Relaxed crystal structures

Rb2GeS3 (C2/m), relaxed in HSE06+D3:
{"group": "C2/m", "cell": {"a": 13.2, "b": 6.773, "c": 9.487, "beta": 124.82}, "sites": [["Rb", "4i", 0.0823, 0, 0.365], ["Rb", "4i", 0.3061, 0, 0.1845], ["Ge", "4i", 0.3806, 0, 0.8148], ["S", "4g", 0, 0.253, 0], ["S", "4i", 0.2029, 0, 0.7753], ["S", "4i", 0.3873, 0, 0.5936]]}

Li2GeO3 (Cmc21), relaxed in HSE06+D3:
{"group": "Cmc2_1", "cell": {"a": 9.462, "b": 5.381, "c": 4.797}, "sites": [["Li", "8b", 0.1758, 0.1586, 0], ["Ge", "4a", 0, 0.3197, 0.4921], ["O", "4a", 0, 0.3637, 0.8651], ["O", "8b", 0.1543, 0.1796, 0.3964]]}

K2GeSe3 (P-1), relaxed in HSE06+D3:
{"group": "P-1", "cell": {"a": 6.674, "b": 7.241, "c": 8.402, "alpha": 74.65, "beta": 73.4, "gamma": 67.18}, "sites": [["K", "2i", 0.1069, 0.2062, 0.112], ["K", "2i", 0.357, 0.5367, 0.3143], ["Ge", "2i", 0.3573, 0.0597, 0.686], ["Se", "2i", 0.1554, 0.392, 0.7124], ["Se", "2i", 0.2733, 0.9564, 0.4666], ["Se", "2i", 0.3666, 0.8111, 0.9219]]}

Cs2GeSe3 (C2/m), relaxed in HSE06+D3:
{"group": "C2/m", "cell": {"a": 13.954, "b": 7.276, "c": 10.144, "beta": 123.66}, "sites": [["Cs", "4i", 0.0846, 0, 0.3638], ["Cs", "4i", 0.2997, 0, 0.1791], ["Ge", "4i", 0.3844, 0, 0.8171], ["Se", "4g", 0, 0.2556, 0], ["Se", "4i", 0.2046, 0, 0.7736], ["Se", "4i", 0.3937, 0, 0.5986]]}
